Relaxed structures: CaMg5P4

In CaMg5P4, every Mg atom was replaced by Be, Zn or Cd. Each began in the structure of CaMg5P4, and the atoms and the lattice relaxed within its symmetry.

CaBe5P4 (P-3m1), unstable to distortion according to a learned potential, relaxed in PBEsol (VASP):
{"group": "P-3m1", "cell": {"a": 3.601, "c": 12.277}, "sites": [["Be", "1b", 0, 0, 0.5], ["Be", "2d", "1/3", "2/3", 0.2091], ["Be", "2d", "1/3", "2/3", 0.6688], ["Ca", "1a", 0, 0, 0], ["P", "2d", "1/3", "2/3", 0.3909], ["P", "2d", "1/3", "2/3", 0.8463]]}

CaBe5P4 (P-3m1), unstable to distortion according to a learned potential, relaxed in LDA (our DFT code):
{"group": "P-3m1", "cell": {"a": 3.567, "c": 12.16}, "sites": [["Be", "1b", 0, 0, 0.5], ["Be", "2d", "1/3", "2/3", 0.2085], ["Be", "2d", "1/3", "2/3", 0.6695], ["Ca", "1a", 0, 0, 0], ["P", "2d", "1/3", "2/3", 0.3905], ["P", "2d", "1/3", "2/3", 0.847]]}

CaBe5P4 (P-3m1), unstable to distortion according to a learned potential, relaxed in HSE06 (our DFT code):
{"group": "P-3m1", "cell": {"a": 3.615, "c": 12.351}, "sites": [["Be", "1b", 0, 0, 0.5], ["Be", "2d", "1/3", "2/3", 0.2089], ["Be", "2d", "1/3", "2/3", 0.668], ["Ca", "1a", 0, 0, 0], ["P", "2d", "1/3", "2/3", 0.3897], ["P", "2d", "1/3", "2/3", 0.8452]]}

CaZn5P4 (P-3m1), unstable to distortion according to a learned potential, relaxed in PBEsol (VASP):
{"group": "P-3m1", "cell": {"a": 3.918, "c": 13.068}, "sites": [["Ca", "1a", 0, 0, 0], ["P", "2d", "1/3", "2/3", 0.3896], ["P", "2d", "1/3", "2/3", 0.8641], ["Zn", "1b", 0, 0, 0.5], ["Zn", "2d", "1/3", "2/3", 0.1959], ["Zn", "2d", "1/3", "2/3", 0.6742]]}

CaZn5P4 (P-3m1), unstable to distortion according to a learned potential, relaxed in LDA (our DFT code):
{"group": "P-3m1", "cell": {"a": 3.872, "c": 12.917}, "sites": [["Ca", "1a", 0, 0, 0], ["P", "2d", "1/3", "2/3", 0.3896], ["P", "2d", "1/3", "2/3", 0.8647], ["Zn", "1b", 0, 0, 0.5], ["Zn", "2d", "1/3", "2/3", 0.1957], ["Zn", "2d", "1/3", "2/3", 0.675]]}

CaZn5P4 (P-3m1), unstable to distortion according to a learned potential, relaxed in HSE06 (our DFT code):
{"group": "P-3m1", "cell": {"a": 3.973, "c": 13.235}, "sites": [["Ca", "1a", 0, 0, 0], ["P", "2d", "1/3", "2/3", 0.3874], ["P", "2d", "1/3", "2/3", 0.8637], ["Zn", "1b", 0, 0, 0.5], ["Zn", "2d", "1/3", "2/3", 0.1942], ["Zn", "2d", "1/3", "2/3", 0.6733]]}

CaCd5P4 (P-3m1), unstable to distortion according to a learned potential, relaxed in PBEsol (VASP):
{"group": "P-3m1", "cell": {"a": 4.223, "c": 13.761}, "sites": [["Ca", "1a", 0, 0, 0], ["Cd", "1b", 0, 0, 0.5], ["Cd", "2d", "1/3", "2/3", 0.1858], ["Cd", "2d", "1/3", "2/3", 0.6788], ["P", "2d", "1/3", "2/3", 0.3894], ["P", "2d", "1/3", "2/3", 0.8799]]}

CaCd5P4 (P-3m1), unstable to distortion according to a learned potential, relaxed in LDA (our DFT code):
{"group": "P-3m1", "cell": {"a": 4.168, "c": 13.603}, "sites": [["Ca", "1a", 0, 0, 0], ["Cd", "1b", 0, 0, 0.5], ["Cd", "2d", "1/3", "2/3", 0.1858], ["Cd", "2d", "1/3", "2/3", 0.6797], ["P", "2d", "1/3", "2/3", 0.3897], ["P", "2d", "1/3", "2/3", 0.8805]]}

CaCd5P4 (P-3m1), unstable to distortion according to a learned potential, relaxed in MS1 (VASP):
{"group": "P-3m1", "cell": {"a": 4.274, "c": 13.995}, "sites": [["Ca", "1a", 0, 0, 0], ["Cd", "1b", 0, 0, 0.5], ["Cd", "2d", "1/3", "2/3", 0.1879], ["Cd", "2d", "1/3", "2/3", 0.6783], ["P", "2d", "1/3", "2/3", 0.3882], ["P", "2d", "1/3", "2/3", 0.8774]]}

CaCd5P4 (P-3m1), unstable to distortion according to a learned potential, relaxed in HSE06 (our DFT code):
{"group": "P-3m1", "cell": {"a": 4.269, "c": 13.938}, "sites": [["Ca", "1a", 0, 0, 0], ["Cd", "1b", 0, 0, 0.5], ["Cd", "2d", "1/3", "2/3", 0.1851], ["Cd", "2d", "1/3", "2/3", 0.6773], ["P", "2d", "1/3", "2/3", 0.3874], ["P", "2d", "1/3", "2/3", 0.8777]]}

CaCd5P4 (P-3m1), held on the lattice of CaMg5P4, relaxed in r2SCAN (our DFT code):
{"group": "P-3m1", "cell": {"a": 4.187, "c": 13.492}, "sites": [["Ca", "1a", 0, 0, 0], ["Cd", "1b", 0, 0, 0.5], ["Cd", "2d", "1/3", "2/3", 0.1849], ["Cd", "2d", "1/3", "2/3", 0.6788], ["P", "2d", "1/3", "2/3", 0.3896], ["P", "2d", "1/3", "2/3", 0.8811]]}

CaCd5P4 (P-3m1), held on the lattice of CaMg5P4, relaxed in PBEsol (VASP):
{"group": "P-3m1", "cell": {"a": 4.177, "c": 13.351}, "sites": [["Ca", "1a", 0, 0, 0], ["Cd", "1b", 0, 0, 0.5], ["Cd", "2d", "1/3", "2/3", 0.1851], ["Cd", "2d", "1/3", "2/3", 0.6792], ["P", "2d", "1/3", "2/3", 0.3912], ["P", "2d", "1/3", "2/3", 0.8825]]}

CaCd5P4 (P-3m1), held on the lattice of CaMg5P4, relaxed in LDA (our DFT code):
{"group": "P-3m1", "cell": {"a": 4.134, "c": 13.204}, "sites": [["Ca", "1a", 0, 0, 0], ["Cd", "1b", 0, 0, 0.5], ["Cd", "2d", "1/3", "2/3", 0.1849], ["Cd", "2d", "1/3", "2/3", 0.6798], ["P", "2d", "1/3", "2/3", 0.3912], ["P", "2d", "1/3", "2/3", 0.883]]}

CaCd5P4 (P-3m1), held on the lattice of CaMg5P4, relaxed in HSE06 (our DFT code):
{"group": "P-3m1", "cell": {"a": 4.186, "c": 13.465}, "sites": [["Ca", "1a", 0, 0, 0], ["Cd", "1b", 0, 0, 0.5], ["Cd", "2d", "1/3", "2/3", 0.1848], ["Cd", "2d", "1/3", "2/3", 0.6782], ["P", "2d", "1/3", "2/3", 0.3897], ["P", "2d", "1/3", "2/3", 0.8808]]}
